Relaxed crystal structures

LaTh3Cr8Si8 (P4/mmm), relaxed in r2SCAN:
{"group": "P4/mmm", "cell": {"a": 5.861, "c": 10.539}, "sites": [["La", "1a", 0, 0, 0], ["Th", "1c", 0.5, 0.5, 0], ["Th", "2e", 0, 0.5, 0.5], ["Cr", "8r", 0.2511, 0.2511, 0.2515], ["Si", "2g", 0, 0, 0.3843], ["Si", "2h", 0.5, 0.5, 0.3853], ["Si", "4i", 0, 0.5, 0.1162]]}

LaTh3Cr8Si8 (P4/mmm), relaxed in PBEsol:
{"group": "P4/mmm", "cell": {"a": 5.708, "c": 10.387}, "sites": [["La", "1a", 0, 0, 0], ["Th", "1c", 0.5, 0.5, 0], ["Th", "2e", 0, 0.5, 0.5], ["Cr", "8r", 0.2508, 0.2508, 0.2515], ["Si", "2g", 0, 0, 0.3805], ["Si", "2h", 0.5, 0.5, 0.3815], ["Si", "4i", 0, 0.5, 0.1204]]}

Y2CrNiSi4 (Pmmn), relaxed in r2SCAN:
{"group": "Pmmn", "origin": 2, "cell": {"a": 4.014, "b": 3.986, "c": 16.892}, "sites": [["Y", "2a", 0.25, 0.25, 0.8422], ["Y", "2b", 0.25, 0.75, 0.6384], ["Cr", "2b", 0.25, 0.75, 0.0003], ["Ni", "2b", 0.25, 0.75, 0.432], ["Si", "2a", 0.25, 0.25, 0.0861], ["Si", "2a", 0.25, 0.25, 0.2254], ["Si", "2b", 0.25, 0.75, 0.2993], ["Si", "2a", 0.25, 0.25, 0.5005]]}

Ta4CrSi3 (I4/mcm), relaxed in r2SCAN:
{"group": "I4/mcm", "cell": {"a": 6.346, "c": 11.991}, "sites": [["Cr", "4c", 0, 0, 0], ["Ta", "16l", 0.1662, 0.6662, 0.1501], ["Si", "4a", 0, 0, 0.25], ["Si", "8h", 0.3666, 0.8666, 0]]}

Sm2CrNiSi4 (Pmmn), relaxed in r2SCAN:
{"group": "Pmmn", "origin": 2, "cell": {"a": 4.098, "b": 4.033, "c": 16.929}, "sites": [["Sm", "2a", 0.25, 0.25, 0.8419], ["Sm", "2b", 0.25, 0.75, 0.6376], ["Cr", "2b", 0.25, 0.75, 0], ["Ni", "2b", 0.25, 0.75, 0.4341], ["Si", "2a", 0.25, 0.25, 0.0854], ["Si", "2a", 0.25, 0.25, 0.2257], ["Si", "2b", 0.25, 0.75, 0.3001], ["Si", "2a", 0.25, 0.25, 0.5007]]}

Gd2CrNiSi4 (Pmmn), relaxed in r2SCAN:
{"group": "Pmmn", "origin": 2, "cell": {"a": 4.05, "b": 4.008, "c": 16.889}, "sites": [["Gd", "2a", 0.25, 0.25, 0.8423], ["Gd", "2b", 0.25, 0.75, 0.638], ["Cr", "2b", 0.25, 0.75, -0.0003], ["Ni", "2b", 0.25, 0.75, 0.4328], ["Si", "2a", 0.25, 0.25, 0.0858], ["Si", "2a", 0.25, 0.25, 0.2256], ["Si", "2b", 0.25, 0.75, 0.2994], ["Si", "2a", 0.25, 0.25, 0.5004]]}

YThCrCoSi4 (Pmmn), relaxed in r2SCAN:
{"group": "Pmmn", "origin": 2, "cell": {"a": 4.072, "b": 4.056, "c": 16.932}, "sites": [["Y", "2a", 0.25, 0.25, 0.8443], ["Th", "2b", 0.25, 0.75, 0.6375], ["Cr", "2b", 0.25, 0.75, 0.0002], ["Co", "2b", 0.25, 0.75, 0.4308], ["Si", "2a", 0.25, 0.25, 0.0846], ["Si", "2a", 0.25, 0.25, 0.2235], ["Si", "2b", 0.25, 0.75, 0.2974], ["Si", "2a", 0.25, 0.25, 0.5005]]}

SmGdCrNiSi4 (Pmmn), relaxed in r2SCAN:
{"group": "Pmmn", "origin": 2, "cell": {"a": 4.071, "b": 4.022, "c": 16.916}, "sites": [["Gd", "2a", 0.25, 0.25, 0.8429], ["Sm", "2b", 0.25, 0.75, 0.6383], ["Cr", "2b", 0.25, 0.75, -0.0004], ["Ni", "2b", 0.25, 0.75, 0.4331], ["Si", "2a", 0.25, 0.25, 0.0852], ["Si", "2a", 0.25, 0.25, 0.2247], ["Si", "2b", 0.25, 0.75, 0.2987], ["Si", "2a", 0.25, 0.25, 0.5005]]}

W3MnSi8 (P4/mmm), relaxed in r2SCAN:
{"group": "P4/mmm", "cell": {"a": 4.51, "c": 7.705}, "sites": [["Mn", "1a", 0, 0, 0], ["W", "1c", 0.5, 0.5, 0], ["W", "2e", 0, 0.5, 0.5], ["Si", "2g", 0, 0, 0.3296], ["Si", "2h", 0.5, 0.5, 0.3322], ["Si", "4i", 0, 0.5, 0.1608]]}
